Relaxed structures: amorphous SiO2/HfO2 with an oxide layer of 75% Rb and 25% Ba

Each slab has the added oxide between SiO2 below and HfO2 above. Learned potentials melted, quenched and relaxed it. DFT then relaxed only its middle, for up to 12 steps.

A slab (Ba2Hf24O101Rb6Si24), relaxed in r2SCAN:
157
Lattice="10.5 0 0 0 10.5 0 0 0 30" pbc="T T F"
O 6.674 5.241 5.487
O 9.338 4.465 5.628
O 5.724 2.921 5.732
O 8.583 6.984 5.717
O 5.652 0.36 5.861
O 3.814 4.537 5.943
O 0.932 2.723 6.004
O 0.122 8.522 5.959
O 7.84 9.416 5.955
Si 8.158 5.497 6.117
O 5.369 8.294 6.107
O 1.144 0.239 6.202
Si 5.435 4.437 6.186
O 3.397 1.702 6.295
O 3.029 6.829 6.324
Si 9.041 8.372 6.373
Si 5.002 1.686 6.478
Si 6.322 9.556 6.521
Si 0.051 3.935 6.582
Si 1.845 1.586 6.704
O 1.177 5.092 6.804
O 2.973 9.179 6.849
Si 1.333 9.261 6.806
Si 2.759 5.348 6.905
Si 4.019 7.942 6.939
O 5.596 4.886 7.748
O 8.157 5.403 7.745
O 5.412 1.902 8.023
O 9.838 3.473 7.977
O 8.956 8.503 7.995
O 6.14 9.698 8.139
O 1.737 1.59 8.324
O 4.577 7.365 8.376
O 0.969 8.95 8.363
O 3.217 5.222 8.488
Si 8.679 4.283 8.795
Si 4.744 5.787 8.801
Si 9.995 9.21 9.008
O 9.903 0.354 9.057
Si 6.265 2.254 9.343
O 7.448 3.324 9.253
Si 0.68 1.33 9.571
Si 6.081 9.959 9.703
O 6.875 0.858 9.937
O 9.396 4.897 10.093
O 0.21 2.663 10.3
O 5.13 2.82 10.325
O 5.296 5.686 10.278
O 6.702 8.657 10.445
O 4.62 10.18 10.423
O 9.852 8.532 10.467
Rb 2.064 7.552 10.601
O 1.494 0.438 10.666
Si 10.3 4.01 11.191
O 1.213 4.857 11.421
Si 4.692 2.89 11.851
Si 5.128 5.66 11.884
O 3.183 3.304 12.023
Si 6.689 8.369 12.035
Si 4.451 10.386 12.049
Si 9.799 8.453 12.144
Si 1.467 0.235 12.293
O 3.563 5.863 12.253
O 6.122 6.855 12.414
O 4.902 1.406 12.511
O 9.512 3.675 12.487
O 5.573 4.18 12.48
Si 2.381 4.637 12.528
O 2.96 9.949 12.465
O 8.179 8.654 12.574
O 0.158 9.773 12.598
O 5.596 9.398 12.711
O 10.399 7.157 12.771
O 1.368 1.465 13.247
Rb 9.165 1.552 13.942
O 2.011 4.663 14.036
Rb 8.279 5.503 14.019
Rb 5.015 5.756 15.438
Ba 0.814 6.562 15.375
Rb 5.936 2.273 15.562
Rb 6.139 9.007 15.555
Ba 1.83 2.355 15.669
O 9.119 3.694 15.899
O 8.733 7.469 15.922
O 3.91 0.494 16.136
O 3.664 3.691 16.425
O 2.973 7.214 16.544
Hf 8.845 3.871 17.749
O 7.536 5.538 17.68
O 7.826 1.91 17.845
Hf 8.761 7.375 17.801
O 10.359 2.025 17.929
O 10.174 5.685 17.855
O 7.729 9.34 17.869
Hf 4.004 0.348 18.032
O 5.117 9.027 17.964
O 10.244 9.066 17.998
O 5.203 2.116 18.064
O 4.723 5.631 18.194
Hf 3.846 3.69 18.312
Hf 3.711 7.536 18.261
Hf 9.002 0.333 18.433
O 2.667 1.805 18.59
O 2.628 9.445 18.632
O 2.038 4.156 19.101
O 2.079 7.09 19.374
Hf 0.98 2.297 19.516
Hf 6.348 5.588 19.464
O 7.461 7.327 19.498
Hf 0.962 8.908 19.549
Hf 6.525 2.099 19.577
O 7.502 3.86 19.551
Hf 0.715 5.621 19.573
Hf 6.418 9.092 19.557
O 5.107 0.314 19.975
O 7.722 0.348 19.951
O 0.037 0.352 19.962
O 10.18 3.844 20.003
O 5.029 3.798 20.059
O 5.005 7.431 20.056
O 10.15 7.35 20.058
O 0.946 2.103 21.677
O 6.195 2.09 21.671
O 0.954 5.609 21.688
O 6.202 5.585 21.678
O 0.952 9.095 21.68
O 6.201 9.086 21.676
O 3.665 2.092 21.863
O 8.918 2.099 21.87
O 3.672 5.595 21.875
O 8.924 5.598 21.883
O 3.671 9.093 21.872
O 8.921 9.094 21.876
Hf 4.782 0.344 22.152
Hf 10.031 0.348 22.157
Hf 4.786 3.842 22.154
Hf 10.036 3.848 22.166
Hf 4.787 7.343 22.159
Hf 10.04 7.348 22.171
Hf 2.198 2.096 23.26
Hf 7.444 2.092 23.259
Hf 2.204 5.598 23.27
Hf 7.449 5.59 23.267
Hf 2.198 9.097 23.265
Hf 7.447 9.091 23.264
O 6.146 0.343 23.629
O 0.897 0.355 23.631
O 6.15 3.835 23.632
O 0.905 3.852 23.64
O 6.152 7.339 23.637
O 3.341 0.347 23.682
O 8.588 0.344 23.682
O 3.348 3.842 23.681
O 8.593 3.841 23.691
O 3.347 7.348 23.688
O 8.593 7.344 23.693
O 0.903 7.356 23.651

A slab (Ba2Hf24O101Rb6Si24), relaxed in r2SCAN:
157
Lattice="10.5 0 0 0 10.5 0 0 0 29" pbc="T T F"
O 9.456 5.36 5.007
O 6.75 5.894 5.029
O 4.896 7.964 5.003
O 4.37 0.25 5.304
O 0.571 7.324 5.304
O 1.628 4.806 5.39
O 2.514 9.02 5.405
O 4.18 5.397 5.461
Si 5.356 6.507 5.622
O 3.513 2.834 5.748
Si 0.357 5.767 5.743
Si 4.083 9.208 5.728
O 6.089 2.103 5.77
Si 8.049 5.33 5.834
O 0.042 10.028 5.758
Si 1.043 8.726 5.964
Si 4.574 1.642 6.122
Si 3.06 4.377 6.062
O 7.927 3.803 6.342
O 8.487 1.21 6.539
Si 7.349 2.369 6.751
Si 9.803 0.37 6.962
O 8.207 6.273 7.154
O 5.62 6.753 7.205
O 4.476 9.098 7.308
O 0.142 5.611 7.363
O 1.114 8.47 7.556
O 4.504 1.344 7.726
O 0.369 1.413 7.666
O 2.906 4.525 7.685
Si 4.758 7.742 8.142
O 9.441 9.755 8.09
O 6.78 2.412 8.287
Si 9.351 6.058 8.268
O 3.315 7.041 8.309
Si 2.451 5.739 8.659
Si 0.017 8.71 8.714
Si 5.579 1.555 8.967
O 9.583 7.45 9.029
Si 0.43 1.756 9.308
O 8.821 5.13 9.438
O 10.313 3.182 9.618
O 1.998 1.759 9.711
O 5.136 8.096 9.671
O 6.44 0.52 9.887
O 1.583 5.675 9.886
O 4.577 2.354 9.974
O 0.995 8.866 9.967
O 3.833 10.389 9.986
O 10.135 0.644 10.174
Rb 5.922 4.699 10.176
Si 3.337 1.38 10.462
Si 9.386 4.076 10.637
Si 4.37 9.074 10.789
O 8.065 3.531 11.272
Si 6.665 0.254 11.502
Si 1.341 8.597 11.511
O 3.009 8.646 11.603
O 10.308 4.902 11.699
Si 9.853 0.503 11.799
Rb 7.663 7.065 11.804
O 5.651 9.436 11.76
O 8.227 10.413 11.821
O 3.341 1.422 12.07
O 4.862 6.183 12.157
O 0.874 7.244 12.22
O 0.401 9.728 12.275
O 6.015 1.402 12.444
O 10.191 1.783 12.596
O 4.639 3.618 12.738
O 2.397 5.054 12.707
Si 0.87 5.626 12.709
Si 4.58 2.044 12.986
Si 4.051 5.164 13.088
Rb 8.224 3.064 13.937
O 0.243 5.679 14.182
Rb 4.292 8.19 14.203
O 4.26 1.565 14.482
O 4.187 5.419 14.655
Rb 1.286 1.485 14.861
Ba 10.45 8.347 14.871
O 9.345 0.393 15.027
O 6.407 9.873 15.616
O 2.079 7.693 15.772
Hf 5.001 0.638 16.133
Ba 2.12 5.193 16.109
Hf 8.106 0.164 16.397
O 6.668 1.925 16.416
O 3.724 9.718 16.532
Rb 6.486 7.219 16.731
O 8.829 8.904 16.998
Hf 2.699 8.307 17.57
O 4.115 6.844 18.005
O 0.968 9.325 17.955
O 4.818 1.235 18.084
O 0.814 1.433 18.146
O 8.641 6.451 18.103
O 8.348 1.178 18.223
O 1.12 6.805 18.218
O 1.014 4.075 18.316
Hf 6.437 2.571 18.37
O 8.078 3.769 18.531
Hf 9.943 7.994 18.47
O 5.25 4.128 18.739
Hf 9.976 2.777 18.821
O 3.088 9.406 19.38
O 6.358 9.593 19.485
Hf 1.202 0.18 19.575
Hf 4.679 5.796 19.598
Hf 8.276 5.443 19.732
Hf 4.555 0.148 19.791
Hf 1.025 5.459 19.751
O 9.703 9.431 19.831
Hf 8.028 0.031 19.888
O 6.468 1.611 20.209
O 9.894 4.219 20.239
O 6.476 6.447 20.176
O 2.877 1.303 20.282
O 9.94 1.449 20.317
O 2.847 6.209 20.3
O 9.914 6.752 20.256
O 1.146 0.223 21.912
O 4.657 0.223 21.913
O 8.147 0.221 21.916
O 1.147 5.473 21.912
O 4.654 5.474 21.914
O 8.147 5.471 21.915
O 1.146 2.747 22.104
O 4.649 2.748 22.106
O 8.146 2.746 22.112
O 1.148 7.998 22.104
O 4.651 7.998 22.107
O 8.149 7.997 22.11
Hf 2.898 1.634 22.395
Hf 6.397 1.631 22.401
Hf 9.896 1.632 22.398
Hf 2.899 6.884 22.395
Hf 6.399 6.881 22.399
Hf 9.897 6.883 22.397
Hf 1.148 4.218 23.494
Hf 4.649 4.218 23.496
Hf 8.147 4.217 23.499
Hf 1.15 9.468 23.494
Hf 4.652 9.468 23.496
Hf 8.15 9.467 23.498
O 2.899 0.26 23.864
O 6.399 0.258 23.874
O 9.898 0.26 23.871
O 2.896 3.07 23.919
O 6.395 3.067 23.926
O 9.899 3.069 23.923
O 2.897 5.51 23.865
O 6.397 5.508 23.873
O 9.896 5.51 23.87
O 2.899 8.32 23.921
O 6.4 8.317 23.925
O 9.901 8.319 23.922

A slab (Ba2Hf24O101Rb6Si24), relaxed in r2SCAN:
157
Lattice="10.5 0 0 0 10.5 0 0 0 29" pbc="T T F"
O 3.771 7.743 5.06
O 9.585 5.311 5.163
O 9.933 0.17 5.338
O 9.465 2.635 5.286
O 1.26 6.575 5.337
O 5.697 9.625 5.34
O 1.648 9.165 5.438
O 7.476 1.032 5.701
O 9.752 8.157 5.716
O 6.062 6.858 5.831
Si 2.315 7.725 5.756
Si 5.131 8.196 5.847
Si 10.224 6.617 5.901
O 4.958 1.707 6.037
Si 9.016 1.282 6.054
Si 9.757 3.975 6.091
Si 0.182 9.459 6.054
Si 6.038 0.501 6.163
O 5.662 4.224 6.405
O 0.708 3.971 6.809
Si 4.71 3.021 6.975
O 3.136 3.356 7.003
Si 5.891 5.716 7.005
O 8.655 4.036 7.28
O 2.402 7.455 7.366
O 4.741 8.423 7.418
O 9.818 6.382 7.473
O 0.458 9.829 7.629
O 6.136 0.165 7.723
O 9.345 1.273 7.675
Si 1.774 3.389 7.874
O 4.539 5.926 7.896
O 7.151 5.95 7.994
Si 8.667 5.42 8.114
Si 3.788 7.325 8.173
O 1.317 1.88 8.305
Si 0.189 0.711 8.463
O 5.104 2.772 8.519
O 1.873 4.201 9.255
O 4.171 10.215 9.277
Si 5.741 10.481 9.268
O 9.149 5.419 9.664
O 3.655 7.695 9.739
O 10.187 0.042 9.863
Si 4.857 2.485 10.122
O 0.44 7.612 10.081
O 8.547 8.004 10.135
O 6.437 9.284 10.097
O 1.972 9.679 10.18
O 5.955 1.271 10.266
O 3.266 2.212 10.349
Si 9.579 6.791 10.449
Si 3.519 9.219 10.382
Si 0.486 9.221 10.451
Si 2.058 3.348 10.666
Si 7.497 8.721 11.145
O 0.797 2.609 11.23
O 5.214 3.424 11.407
Rb 8.625 3.043 11.557
O 2.759 4.376 11.707
O 3.909 9.463 11.882
O 9.505 6.343 11.995
O 8.19 9.939 12.042
O 0.236 9.305 12.057
O 7.138 7.561 12.219
Si 4.172 4.154 12.556
Ba 2.096 0.818 12.766
Rb 2.498 7.038 12.844
O 4.735 5.497 13.07
Si 8.379 6.877 13.107
Si 9.473 9.617 13.063
Rb 5.735 0.587 13.508
O 3.742 3.027 13.761
O 9.119 8.209 13.772
O 9.909 0.249 14.073
O 8.048 5.821 14.177
O 1.395 2.417 14.832
Si 2.789 3.183 15.188
Rb 5.646 6.46 15.197
O 2.201 10.332 15.229
O 5.218 9.235 15.277
Rb 10.036 4.57 15.48
O 2.489 4.734 15.531
O 2.79 7.473 15.472
Hf 0.513 0.761 15.892
O 9.404 2.003 16.238
O 6.346 2.975 16.159
Hf 3.587 9.209 16.164
Rb 8.395 8.047 16.385
O 3.456 2.426 16.455
Hf 7.649 1.711 16.937
Hf 2.609 6.246 16.942
O 10.418 9.758 17.109
O 0.721 6.136 17.619
O 7.357 10.386 17.619
O 4.166 5.166 17.742
O 7.188 5.73 17.676
O 1.194 1.325 17.798
Hf 6.071 4.064 17.791
O 4.051 10.41 17.841
O 3.541 7.907 17.936
Hf 3.188 1.73 18.336
O 7.645 2.914 18.444
O 4.802 2.902 18.92
Hf 0.488 10.201 18.944
O 8.737 8.092 19.209
O 6.04 8.172 19.309
O 1.249 8.47 19.338
Ba 10.159 3.129 19.447
O 2.282 3.192 19.375
Hf 4.095 9.204 19.431
Hf 7.424 9.749 19.444
Hf 7.319 6.58 19.456
Hf 0.331 6.789 19.464
Hf 3.722 4.518 19.629
O 2.425 0.199 19.853
O 9.249 0.278 19.885
O 5.612 0.024 20.022
O 5.704 5.337 19.983
O 9.166 5.6 19.983
O 2.077 5.748 19.982
O 0.401 1.748 21.629
O 3.906 1.747 21.623
O 7.405 1.748 21.626
O 0.406 6.998 21.639
O 3.908 6.999 21.639
O 7.409 7.002 21.641
O 0.407 4.473 21.827
O 3.907 4.473 21.822
O 7.406 4.475 21.828
O 0.405 9.721 21.827
O 3.905 9.719 21.826
O 7.405 9.72 21.834
Hf 2.155 0.337 22.109
Hf 5.655 0.335 22.111
Hf 9.155 0.338 22.115
Hf 2.157 5.59 22.12
Hf 5.656 5.59 22.119
Hf 9.157 5.591 22.121
Hf 0.405 3.001 23.213
Hf 3.905 3 23.208
Hf 7.404 2.999 23.211
Hf 0.405 8.255 23.222
Hf 3.905 8.254 23.223
Hf 7.405 8.252 23.226
O 2.156 1.708 23.579
O 5.654 1.706 23.58
O 9.152 1.708 23.586
O 2.157 4.148 23.641
O 5.653 4.147 23.64
O 9.155 4.148 23.641
O 2.155 6.96 23.593
O 5.657 6.958 23.595
O 9.158 6.96 23.596
O 2.155 9.404 23.644
O 5.652 9.401 23.647
O 9.156 9.403 23.648

A slab (Ba2Hf24O101Rb6Si24), relaxed in r2SCAN:
157
Lattice="10.5 0 0 0 10.5 0 0 0 30" pbc="T T F"
O 0.125 0.099 5.412
O 0.422 7.996 5.47
O 2.744 9.601 5.619
O 8.546 9.056 5.716
O 8.246 1.367 5.837
Si 1.164 9.407 5.878
O 7.656 3.997 6.021
O 8.871 6.288 5.979
Si 9.131 0.048 6.119
Si 9.46 7.758 6.2
O 4.395 0.877 6.569
O 6.388 6.367 6.556
O 4.925 8.612 6.634
Si 7.792 2.586 6.826
Si 7.702 5.45 6.755
Si 3.871 9.848 6.804
O 3.899 6.18 7.276
Si 5.206 7.167 7.317
O 3.931 3.467 7.38
O 6.352 2.299 7.48
O 1.158 9.436 7.489
Si 4.771 2.083 7.612
O 9.299 10.493 7.748
O 9.624 7.905 7.835
O 8.867 2.793 8.037
Si 3.706 4.853 8.212
Si 10.282 9.322 8.296
O 7.91 5.144 8.361
O 3.472 9.816 8.392
O 2.251 5.004 8.911
O 5.641 7.363 8.882
O 4.45 1.598 9.125
Si 8.786 3.986 9.148
O 4.814 4.953 9.423
O 10.212 4.685 9.471
Si 3.732 0.254 9.641
O 10.46 9.217 9.87
Si 1.133 5.194 10.066
Si 5.311 6.358 10.113
O 2.297 0.647 10.267
O 1.065 6.79 10.524
O 8.18 3.426 10.551
O 4.601 9.959 10.735
O 6.657 6.128 10.994
O 4.162 6.888 11.137
Si 0.446 8.22 11.055
O 1.514 4.174 11.282
Si 1.866 0.34 11.794
O 1.338 9.305 11.92
O 9.717 7.803 11.987
O 0.974 1.609 12.221
Si 8.385 3.328 12.162
Si 4.619 10.074 12.354
Si 0.955 3.235 12.522
O 9.887 3.658 12.616
Si 6.822 5.944 12.597
O 3.212 0.334 12.733
O 5.828 0.555 12.719
O 8.013 1.884 12.767
Si 4.168 7.103 12.782
O 7.417 4.449 12.863
O 8.125 9.723 12.947
O 4.787 8.625 13.021
O 5.348 6.031 13.279
O 7.707 7.082 13.288
Si 8.844 8.29 13.284
Si 7.307 0.547 13.403
Rb 4.485 3.113 13.481
O 2.848 6.899 13.579
O 1.749 3.512 13.855
Ba 0.724 6.036 14.568
O 9.635 8.238 14.638
O 7.161 0.646 14.992
Rb 1.788 1.043 15.379
O 4.53 1.137 15.421
Rb 7.083 7.616 16.07
Si 5.895 0.81 16.192
Rb 3.896 3.831 16.708
Rb 3.471 8.694 16.671
Ba 8.652 3.92 16.761
Rb 9.094 10.252 16.771
O 0.346 5.758 16.932
O 5.948 9.919 17.046
O 6.448 2.101 17.056
O 0.121 2.223 17.097
O 6.056 5.489 17.175
O 2.258 0.111 18.751
O 2.007 4.101 18.831
O 4.858 7.687 18.784
O 10.034 7.737 18.813
O 9.972 4.086 18.872
Hf 0.672 5.881 18.88
O 2.085 7.543 18.886
O 7.357 7.623 18.897
O 7.532 0.461 19.001
Hf 0.632 2.389 18.954
O 7.363 4.052 18.995
Hf 6.119 5.955 19.037
O 10.258 0.426 19.069
Hf 6.31 2.238 19.129
Hf 6.041 9.37 19.28
O 4.981 0.713 19.366
O 4.682 3.328 19.381
Hf 0.778 9.214 19.432
O 4.532 5.728 20.349
Hf 3.321 0.386 20.418
Hf 3.214 4.12 20.448
Hf 3.467 7.469 20.389
Hf 8.8 0.529 20.542
Hf 8.71 4.125 20.513
O 9.842 5.867 20.539
Hf 8.686 7.558 20.463
O 9.83 2.339 20.613
O 4.55 9.21 20.709
O 2.271 2.211 20.792
O 7.284 2.258 20.949
O 2.048 5.818 20.896
O 7.325 5.831 20.909
O 9.853 9.237 20.895
O 7.291 9.271 20.938
O 2.063 9.238 20.978
O 3.221 0.52 22.591
O 8.474 0.522 22.602
O 3.222 4.027 22.596
O 8.473 4.024 22.604
O 3.221 7.52 22.593
O 8.474 7.518 22.603
O 0.695 0.52 22.789
O 5.946 0.521 22.793
O 0.692 4.024 22.783
O 5.947 4.022 22.793
O 0.691 7.518 22.789
O 5.946 7.522 22.795
Hf 1.811 2.273 23.071
Hf 7.064 2.271 23.083
Hf 1.812 5.771 23.075
Hf 7.064 5.773 23.087
Hf 1.809 9.269 23.073
Hf 7.062 9.272 23.085
Hf 4.472 0.52 24.177
Hf 9.729 0.52 24.184
Hf 4.476 4.022 24.18
Hf 9.73 4.021 24.184
Hf 4.471 7.521 24.181
Hf 9.727 7.519 24.187
O 3.179 2.272 24.545
O 3.178 9.273 24.546
O 0.376 2.274 24.6
O 5.62 2.271 24.604
O 8.433 2.271 24.558
O 0.376 5.766 24.607
O 3.177 5.78 24.554
O 5.619 5.77 24.608
O 8.431 5.777 24.563
O 0.377 9.268 24.606
O 5.62 9.272 24.609
O 8.434 9.273 24.556

A slab (Ba2Hf24O101Rb6Si24), relaxed in r2SCAN:
157
Lattice="10.5 0 0 0 10.5 0 0 0 29" pbc="T T F"
O 7.008 1.477 5.138
O 7.602 4.289 5.171
O 7.91 9.407 5.223
O 3.692 1.853 5.338
O 3.615 4.779 5.439
O 8.846 6.849 5.396
O 2.352 7.379 5.514
O 5.194 10.15 5.542
O 0.074 8.82 5.746
O 2.514 9.981 5.84
Si 6.789 10.482 5.782
Si 7.038 2.917 5.908
Si 9.007 8.393 5.949
Si 7.943 5.652 6.043
Si 3.836 0.393 6.092
Si 3.943 3.288 6.093
Si 1.629 8.667 6.234
Si 2.973 6.073 6.261
O 5.534 3.272 6.448
O 6.534 6.389 6.355
O 1.665 5.462 7.012
O 8.116 2.613 7.074
O 2.869 3.189 7.322
O 4.109 6.675 7.267
O 8.678 5.124 7.407
O 6.96 10.434 7.403
O 8.649 8.45 7.547
O 0.127 3.354 7.626
O 3.984 0.674 7.697
Si 5.672 6.67 7.687
Si 1.584 4.051 7.79
Si 9.042 3.619 7.922
O 1.655 8.47 7.861
Si 7.398 9.168 8.323
O 6.181 8.06 8.383
O 5.913 5.393 8.655
Si 3.665 0.618 9.281
Si 1.328 9.123 9.297
O 0.019 10.1 9.288
O 1.805 4.308 9.366
O 8.882 3.536 9.554
O 2.662 9.921 9.666
O 2.959 1.96 9.833
O 7.957 9.54 9.767
O 5.091 0.195 9.988
Rb 3.736 6.59 10.397
Si 9.308 10.196 10.386
Rb 8.027 6.397 10.493
O 1.106 8.004 10.468
Si 2.134 3.213 10.556
Rb 5.682 3.602 10.657
O 8.983 1.221 10.769
Si 9.472 2.761 10.886
O 0.587 2.721 10.992
Si 5.273 10.445 11.598
O 2.985 3.872 11.672
O 9.757 9.349 11.676
Si 0.57 8.392 12.01
O 4.218 9.331 12.127
O 6.767 10.017 12.117
O 4.91 1.412 12.172
O 8.761 3.414 12.195
O 5.727 6.123 12.293
O 1.667 9.411 12.668
O 0.188 7.191 12.94
Si 3.151 9.407 13.406
Rb 0.387 1.222 13.628
Rb 3.112 5.605 13.641
Si 6.507 6.405 13.621
Si 8.021 3.729 13.678
O 7.854 5.38 13.714
Si 7.165 9.626 13.684
O 6.642 2.893 13.813
O 7.115 7.961 13.757
Hf 4.927 1.685 14.077
O 3.347 0.327 14.171
O 8.581 9.969 14.329
O 3.322 8.205 14.416
O 5.99 10.418 14.558
O 3.601 2.91 14.835
O 9.023 3.331 14.89
O 5.823 6.211 15.078
Ba 9.494 7.691 15.161
O 1.084 2.797 15.724
Si 2.605 3.21 16.063
O 2.599 4.844 16.203
Ba 4.579 8.917 16.431
Rb 7.358 1.262 16.46
Hf 9.94 3.337 16.718
O 5.602 3.702 16.662
Hf 6.276 5.605 16.925
O 3.054 2.439 17.45
O 8.259 4.399 17.459
O 4.572 6.553 17.483
O 7.338 7.253 17.486
O 9.741 1.572 17.603
O 2.107 7.977 17.559
Hf 2.725 6.056 17.726
O 0.53 4.459 17.979
O 9.852 7.975 17.976
O 4.911 0.955 18.072
Hf 4.906 3.283 18.423
O 1.384 10.271 18.918
O 3.223 4.558 19.017
O 6.058 4.941 18.993
Hf 2.986 0.983 19.101
Hf 8.196 7.931 19.105
Hf 0.907 8.26 19.092
O 7.02 9.614 19.109
O 6.68 2.443 19.293
Hf 10.255 1.006 19.401
Hf 7.868 4.229 19.431
O 1.478 6.369 19.567
O 1.371 2.247 19.665
Hf 5.948 0.572 19.763
Hf 1.354 4.292 19.756
O 9.293 2.749 20.026
O 8.787 6.08 19.951
O 9.588 9.579 19.976
O 4.129 9.981 19.984
O 4.101 2.33 20.096
O 2.561 0.875 21.616
O 7.811 0.858 21.616
O 2.562 4.369 21.609
O 7.811 4.359 21.61
O 2.561 7.878 21.613
O 7.811 7.862 21.614
O 5.09 0.866 21.809
O 10.34 0.868 21.812
O 5.09 4.366 21.805
O 10.34 4.366 21.811
O 5.09 7.869 21.807
O 10.338 7.871 21.813
Hf 3.975 2.617 22.095
Hf 9.226 2.616 22.097
Hf 3.978 6.118 22.091
Hf 9.228 6.115 22.096
Hf 3.974 9.618 22.098
Hf 9.224 9.618 22.1
Hf 1.311 0.871 23.203
Hf 6.56 0.861 23.2
Hf 1.316 4.369 23.198
Hf 6.563 4.361 23.195
Hf 1.313 7.872 23.2
Hf 6.561 7.862 23.198
O 0.165 2.621 23.628
O 2.609 2.624 23.571
O 5.414 2.615 23.622
O 7.855 2.61 23.568
O 0.171 6.12 23.622
O 2.611 6.121 23.564
O 5.418 6.115 23.619
O 7.86 6.106 23.569
O 0.164 9.623 23.629
O 2.606 9.623 23.573
O 5.413 9.614 23.626
O 7.855 9.607 23.574

A slab (Ba2Hf24O101Rb6Si24), relaxed in r2SCAN:
157
Lattice="10.5 0 0 0 10.5 0 0 0 30" pbc="T T F"
O 9.705 2.914 5.538
O 0.666 5.363 5.456
O 2.442 7.147 5.826
O 4.953 0.424 5.897
O 10.183 0.298 5.965
O 7.594 1.298 5.976
O 0.193 8.203 6.063
O 2.316 9.972 6.063
Si 9.18 1.547 6.315
Si 10.303 4.247 6.272
O 4.221 5.457 6.304
Si 0.956 6.766 6.28
O 5.508 2.968 6.432
O 4.506 8.368 6.525
Si 0.749 9.684 6.528
Si 6.073 1.426 6.579
O 6.653 5.391 6.57
Si 3.874 9.891 6.6
O 9.153 5.271 6.731
Si 3.725 6.947 6.762
Si 5.353 4.503 6.949
O 0.578 3.699 7.593
Si 7.882 5.614 7.575
O 9.308 1.839 7.913
O 0.909 6.389 7.879
O 6.154 0.969 8.145
O 7.91 7.113 8.226
O 0.769 9.697 8.162
O 3.804 10.355 8.164
O 3.369 6.848 8.358
O 5.13 4.514 8.57
Si 10.492 2.656 8.689
O 7.689 4.542 8.796
Si 4.909 0.551 9.114
O 1.204 1.643 9.066
Si 2.011 6.292 9.065
Si 0.804 0.113 9.473
Si 6.32 4.781 9.635
O 2.205 4.834 9.748
O 4.392 1.985 9.755
Si 7.785 7.17 9.853
O 9.885 3.34 10.004
O 9.801 0.028 10.075
O 6.367 6.348 10.134
O 1.536 7.284 10.215
O 7.868 8.693 10.365
O 5.199 10.215 10.519
O 8.907 6.339 10.647
O 1.859 10.15 10.592
O 6.126 3.778 10.861
Si 4.849 2.79 11.084
Si 9.181 9.392 11.059
Si 2.33 4.57 11.36
O 10.355 8.415 11.502
Si 10.053 3.365 11.611
O 3.681 3.731 11.662
Si 1.155 7.279 11.814
O 1.112 3.665 11.901
O 2.396 5.979 12.14
Rb 4.848 7.44 12.057
Si 5.022 0.154 12.156
O 5.364 1.767 12.232
Si 1.986 9.971 12.197
O 9.618 2.012 12.303
O 9.02 4.4 12.275
Si 9.017 6.034 12.272
O 8.721 10.127 12.414
O 3.407 0.148 12.536
O 2.079 8.4 12.629
O 0.075 6.368 12.706
O 0.809 0.17 13.067
Si 9.739 0.664 13.134
O 7.892 6.585 13.223
O 5.759 9.816 13.247
Rb 7.053 4.066 14.268
O 9.217 0.72 14.624
Rb 9.742 8.278 14.695
Rb 2.087 5.005 14.849
O 0.888 2.623 15.215
Rb 3.262 1.486 15.314
Rb 5.779 7.177 15.447
Ba 6.655 0.56 15.533
O 4.681 4.213 15.908
Hf 10.135 1.691 16.228
O 7.784 8.976 16.163
O 8.507 2.869 16.527
O 4.705 9.811 16.611
O 0.17 10.161 17.068
Hf 4.694 4.094 17.781
O 6.639 5.204 17.881
O 2.913 7.787 17.933
O 0.164 2.321 18.047
O 6.226 2.609 18.002
O 2.761 5.146 17.966
Hf 8.105 8.813 18.013
O 3.135 2.638 18.076
O 9.927 7.71 18.05
O 9.989 4.881 18.195
O 6.258 7.974 18.23
Hf 1.215 8.828 18.167
Hf 8.139 3.88 18.252
Hf 4.483 9.124 18.373
Hf 1.296 3.869 18.61
O 7.683 0.13 18.655
O 2.41 10.274 18.892
O 4.896 0.221 19.488
Ba 10.093 0.641 19.647
Hf 6.471 1.511 19.628
O 4.711 5.389 19.582
Hf 2.983 6.449 19.634
Hf 3.205 1.49 19.698
Hf 9.895 6.404 19.69
Hf 6.434 6.474 19.657
O 8.154 5.378 19.896
O 8.166 2.648 19.964
O 1.223 5.409 20.018
O 1.129 8.035 20.047
O 8.254 7.923 20.081
O 1.49 2.617 20.197
O 4.793 2.666 20.221
O 4.58 7.855 20.159
O 2.988 1.491 21.814
O 6.487 1.495 21.814
O 9.985 1.493 21.819
O 2.988 6.742 21.812
O 6.487 6.744 21.805
O 9.994 6.744 21.801
O 2.991 4.018 22.004
O 6.491 4.022 22.002
O 9.993 4.019 22.003
O 2.993 9.27 22.011
O 6.489 9.272 22.005
O 9.992 9.274 21.998
Hf 1.242 2.903 22.298
Hf 4.741 2.905 22.293
Hf 8.24 2.907 22.298
Hf 1.24 8.156 22.29
Hf 4.741 8.156 22.295
Hf 8.241 8.159 22.284
Hf 2.992 0.242 23.399
Hf 6.491 0.243 23.398
Hf 9.99 0.238 23.399
Hf 2.992 5.489 23.394
Hf 6.492 5.494 23.39
Hf 9.994 5.496 23.387
O 1.24 1.535 23.774
O 4.739 1.536 23.768
O 8.234 1.539 23.776
O 1.243 4.345 23.819
O 4.742 4.343 23.818
O 8.243 4.35 23.817
O 1.235 6.787 23.765
O 4.744 6.785 23.767
O 8.242 6.79 23.755
O 1.237 9.593 23.818
O 4.744 9.593 23.826
O 8.243 9.595 23.815
